Relaxed point defects in Sn2Si14Ge3 (C2221)

Each is one defect in a periodic cell, named by the atoms that it adds and removes. Nearby atoms may have rearranged, and its site needn't be the most stable one. Unless it was free, the lattice is the bulk crystal's, which may come from another functional.

Sn in place of one Si atom (Ge54Si251Sn37, charge +1, atomic moments summing to 0.6 μB), relaxed in r2SCAN+rVV10:
342
Lattice="0 0 16.5127 -16.5617 0 0 -8.2809 -27.5044 0" pbc="T T T"
Si -23.428 -23.284 0.043
Si -17.909 -23.277 0.04
Si -12.367 -23.272 0.044
Ge -17.934 -17.875 0.005
Ge -12.414 -17.871 0.004
Ge -6.893 -17.869 0.007
Si -17.942 -12.368 0.002
Si -12.419 -12.363 0.002
Si -6.896 -12.364 0.001
Si -17.926 -6.918 0.016
Si -12.43 -6.939 0.004
Si -6.889 -6.911 0.018
Sn -12.127 -1.322 0.339
Sn -1.006 -1.337 0.375
Sn -6.383 -1.207 0.372
Si -19.344 -24.593 1.366
Si -13.778 -24.594 1.383
Si -8.28 -24.621 1.374
Si -22.091 -21.881 1.372
Si -16.561 -21.889 1.375
Si -11.03 -21.881 1.378
Si -19.323 -19.265 1.375
Si -13.8 -19.264 1.375
Si -8.281 -19.259 1.375
Si -16.561 -16.472 1.375
Si -11.041 -16.468 1.373
Si -5.52 -16.468 1.377
Ge -19.322 -13.761 1.376
Ge -13.8 -13.759 1.374
Ge -8.28 -13.757 1.375
Si -16.562 -11.04 1.376
Si -11.04 -11.031 1.374
Si -5.52 -11.03 1.376
Si -13.814 -8.263 1.372
Si -8.28 -8.251 1.375
Si -2.747 -8.263 1.377
Si -11.077 -5.56 1.365
Si -5.483 -5.56 1.384
Si -16.561 -5.529 1.375
Si -13.822 -2.901 1.373
Sn -8.279 -2.903 1.375
Si -2.736 -2.901 1.377
Sn -15.548 -1.336 2.378
Sn -4.431 -1.322 2.412
Sn -10.174 -1.205 2.378
Si -20.754 -23.272 2.707
Si -15.213 -23.278 2.71
Si -9.693 -23.284 2.706
Ge -20.709 -17.873 2.746
Ge -15.187 -17.874 2.747
Ge -9.669 -17.871 2.744
Si -15.182 -12.368 2.748
Si -9.664 -12.364 2.749
Si -4.141 -12.363 2.748
Si -15.196 -6.918 2.733
Si -9.672 -6.911 2.732
Si -4.13 -6.939 2.747
Si -17.959 -20.601 2.767
Si -12.435 -20.597 2.767
Si -6.921 -20.594 2.766
Si -17.943 -15.155 2.754
Si -12.423 -15.153 2.753
Si -6.903 -15.15 2.755
Ge -17.938 -9.652 2.759
Ge -12.426 -9.644 2.756
Ge -6.907 -9.646 2.76
Si -12.462 -4.227 2.779
Si -1.405 -4.229 2.8
Si -6.816 -4.32 2.9
Sn -23.826 -26.161 3.13
Sn -12.775 -26.144 3.142
Sn -18.345 -26.078 3.162
Si -22.095 -24.602 4.126
Si -16.548 -24.6 4.141
Si -11.033 -24.601 4.135
Si -19.323 -21.99 4.128
Si -13.797 -21.985 4.132
Si -8.282 -21.985 4.128
Si -22.082 -19.267 4.128
Si -16.562 -19.268 4.129
Si -11.041 -19.263 4.128
Si -19.321 -16.487 4.129
Si -13.8 -16.485 4.128
Si -8.28 -16.486 4.126
Ge -16.56 -13.76 4.128
Ge -11.041 -13.759 4.128
Ge -5.519 -13.755 4.128
Si -19.318 -11.047 4.128
Si -13.799 -11.047 4.127
Si -8.282 -11.046 4.129
Si -16.557 -8.25 4.128
Si -5.515 -8.258 4.133
Si -11.038 -8.246 4.124
Si -13.8 -5.621 4.124
Si -2.747 -5.625 4.133
Si -16.561 -2.887 4.133
Si -11.044 -2.894 4.113
Si -8.27 -5.652 4.158
Si -5.462 -2.885 4.161
Sn -14.816 -26.167 5.125
Sn -9.297 -26.162 5.124
Sn -20.367 -26.139 5.15
Si -23.431 -23.281 5.549
Si -20.686 -20.6 5.49
Si -15.163 -20.597 5.491
Si -9.646 -20.599 5.488
Ge -17.934 -17.873 5.512
Ge -12.413 -17.87 5.51
Ge -6.894 -17.873 5.509
Si -20.699 -15.152 5.501
Si -15.177 -15.153 5.502
Si -9.656 -15.155 5.499
Si -17.936 -12.365 5.507
Si -12.417 -12.364 5.506
Si -6.896 -12.362 5.507
Ge -15.172 -9.644 5.497
Ge -9.653 -9.641 5.499
Ge -4.127 -9.647 5.503
Si -17.918 -6.918 5.522
Si -12.4 -6.91 5.514
Si -6.875 -6.936 5.544
Si -15.146 -4.228 5.458
Si -9.614 -4.218 5.454
Si -4.067 -4.226 5.486
Si -17.904 -23.281 5.555
Si -12.382 -23.284 5.553
Sn -12.056 -1.322 5.89
Sn -6.522 -1.339 5.894
Sn -1.01 -1.334 5.892
Si -19.321 -24.609 6.891
Si -13.801 -24.62 6.879
Si -8.282 -24.618 6.878
Si -22.083 -21.891 6.881
Si -16.559 -21.888 6.884
Si -11.041 -21.888 6.882
Si -19.322 -19.265 6.881
Si -13.8 -19.261 6.88
Si -8.281 -19.266 6.879
Si -16.561 -16.469 6.88
Si -11.039 -16.47 6.881
Si -5.52 -16.47 6.879
Ge -19.322 -13.757 6.88
Ge -13.8 -13.757 6.88
Ge -8.278 -13.761 6.875
Si -16.56 -11.029 6.88
Si -11.04 -11.03 6.879
Si -5.519 -11.029 6.883
Si -8.277 -8.26 6.895
Si -13.799 -8.245 6.875
Si -2.756 -8.247 6.883
Si -16.559 -5.524 6.881
Si -11.035 -5.519 6.873
Si -5.514 -5.518 6.885
Si -13.797 -2.908 6.876
Si -8.274 -2.889 6.877
Si -2.742 -2.892 6.903
Sn -15.534 -1.322 7.872
Sn -10.02 -1.332 7.87
Sn -4.492 -1.336 7.888
Si -20.739 -23.281 8.217
Si -15.219 -23.29 8.211
Si -9.698 -23.287 8.21
Ge -15.188 -17.872 8.25
Ge -9.667 -17.875 8.25
Si -9.662 -12.369 8.247
Si -15.196 -6.914 8.238
Si -9.674 -6.912 8.239
Si -4.154 -6.913 8.243
Si -17.958 -20.599 8.273
Si -12.438 -20.598 8.27
Si -6.917 -20.601 8.271
Ge -20.708 -17.873 8.25
Si -17.944 -15.151 8.259
Si -12.423 -15.153 8.259
Si -6.903 -15.154 8.259
Si -15.185 -12.364 8.252
Si -4.143 -12.363 8.255
Ge -6.906 -9.651 8.274
Ge -17.946 -9.644 8.264
Ge -12.427 -9.641 8.258
Si -12.45 -4.227 8.297
Si -6.937 -4.221 8.3
Si -1.408 -4.228 8.307
Sn -23.824 -26.151 8.638
Sn -18.306 -26.161 8.636
Sn -12.785 -26.16 8.637
Si -22.079 -24.61 9.634
Si -16.563 -24.615 9.631
Si -11.045 -24.61 9.628
Si -19.321 -21.987 9.635
Si -13.802 -21.988 9.627
Si -8.28 -21.993 9.631
Si -22.083 -19.266 9.631
Si -16.562 -19.266 9.631
Si -11.041 -19.269 9.632
Si -19.321 -16.485 9.631
Si -13.801 -16.486 9.632
Si -8.281 -16.487 9.631
Ge -16.561 -13.758 9.633
Ge -11.04 -13.758 9.63
Ge -5.52 -13.757 9.633
Si -8.281 -11.057 9.632
Si -19.321 -11.045 9.634
Si -13.801 -11.044 9.629
Si -16.561 -8.247 9.631
Si -11.043 -8.246 9.628
Si -5.519 -8.246 9.634
Si -13.802 -5.621 9.626
Si -8.28 -5.618 9.631
Si -2.759 -5.621 9.637
Si -16.56 -2.891 9.631
Si -11.037 -2.887 9.626
Si -5.522 -2.887 9.636
Sn -20.341 -26.162 10.626
Sn -14.821 -26.161 10.627
Sn -9.301 -26.152 10.626
Si -12.383 -23.281 11.046
Si -20.685 -20.597 10.993
Si -15.165 -20.599 10.99
Si -9.643 -20.602 10.992
Ge -17.934 -17.872 11.013
Ge -12.413 -17.874 11.013
Ge -6.895 -17.873 11.015
Si -20.699 -15.153 11.005
Si -15.178 -15.153 11.005
Si -9.657 -15.153 11.004
Si -17.937 -12.363 11.011
Si -12.418 -12.363 11.007
Si -6.897 -12.366 11.015
Ge -9.656 -9.651 10.99
Ge -15.176 -9.643 10.999
Ge -4.132 -9.64 11.003
Si -17.926 -6.914 11.024
Si -12.407 -6.913 11.02
Si -6.886 -6.912 11.024
Si -15.152 -4.228 10.956
Si -9.623 -4.22 10.962
Si -4.111 -4.227 10.966
Si -23.423 -23.287 11.053
Si -17.904 -23.288 11.052
Sn -12.066 -1.337 11.375
Sn -6.537 -1.333 11.393
Sn -1.022 -1.324 11.392
Si -19.322 -24.62 12.381
Si -13.803 -24.609 12.371
Si -8.279 -24.618 12.384
Si -22.081 -21.888 12.381
Si -16.563 -21.887 12.379
Si -11.039 -21.892 12.382
Si -19.323 -19.261 12.383
Si -13.801 -19.266 12.382
Si -8.281 -19.266 12.384
Si -16.561 -16.47 12.384
Si -11.041 -16.47 12.383
Si -5.521 -16.469 12.383
Ge -19.321 -13.758 12.383
Ge -13.801 -13.756 12.382
Ge -8.281 -13.759 12.385
Si -16.562 -11.028 12.384
Si -11.042 -11.03 12.38
Si -5.519 -11.028 12.384
Si -8.283 -8.26 12.368
Si -13.804 -8.247 12.38
Si -2.761 -8.244 12.387
Si -16.563 -5.524 12.382
Si -11.046 -5.518 12.377
Si -5.526 -5.519 12.391
Si -13.816 -2.893 12.36
Si -8.285 -2.889 12.385
Si -2.761 -2.908 12.386
Sn -15.547 -1.333 13.373
Sn -10.036 -1.338 13.369
Sn -4.5 -1.32 13.372
Si -20.74 -23.285 13.709
Si -15.218 -23.28 13.709
Si -9.691 -23.282 13.714
Si -15.204 -6.918 13.741
Si -9.685 -6.936 13.719
Si -4.16 -6.91 13.748
Si -17.96 -20.598 13.772
Si -12.436 -20.601 13.771
Si -6.915 -20.598 13.774
Ge -20.71 -17.872 13.754
Ge -15.188 -17.874 13.752
Ge -9.667 -17.873 13.754
Si -17.945 -15.154 13.762
Si -12.425 -15.152 13.761
Si -6.904 -15.154 13.764
Si -15.186 -12.365 13.755
Si -9.665 -12.364 13.755
Si -4.143 -12.364 13.756
Ge -17.95 -9.643 13.766
Ge -12.432 -9.647 13.761
Ge -6.909 -9.643 13.765
Si -12.491 -4.226 13.778
Si -6.946 -4.217 13.809
Si -1.414 -4.228 13.806
Sn -23.828 -26.161 14.139
Sn -18.309 -26.165 14.137
Sn -12.758 -26.138 14.113
Si -22.09 -24.602 15.126
Si -16.576 -24.6 15.121
Si -11.028 -24.603 15.137
Si -19.326 -21.985 15.13
Si -13.798 -21.989 15.135
Si -8.278 -21.985 15.135
Si -22.083 -19.263 15.136
Si -16.561 -19.268 15.135
Si -11.042 -19.267 15.135
Si -19.322 -16.486 15.137
Si -13.802 -16.485 15.134
Si -8.282 -16.485 15.137
Ge -16.563 -13.759 15.134
Ge -11.043 -13.756 15.134
Ge -5.519 -13.758 15.135
Si -19.323 -11.046 15.136
Si -13.804 -11.048 15.135
Si -8.281 -11.047 15.135
Si -16.565 -8.251 15.135
Si -11.046 -8.257 15.13
Si -5.524 -8.245 15.137
Si -8.29 -5.651 15.105
Si -13.813 -5.624 15.13
Si -2.761 -5.622 15.139
Si -16.559 -2.888 15.129
Si -11.099 -2.883 15.103
Si -5.514 -2.893 15.148
Sn -9.299 -26.163 16.133
Sn -20.349 -26.144 16.121
Sn -14.78 -26.08 16.1
Si -9.745 -4.319 16.363
Si -20.688 -20.597 16.495
Si -15.162 -20.6 16.496
Si -9.639 -20.594 16.496
Si -20.699 -15.153 16.51
Si -15.179 -15.153 16.509
Si -9.658 -15.15 16.508
Ge -15.185 -9.654 16.504
Ge -9.655 -9.644 16.504
Ge -4.136 -9.643 16.506
Si -15.155 -4.229 16.464
Si -4.097 -4.226 16.483
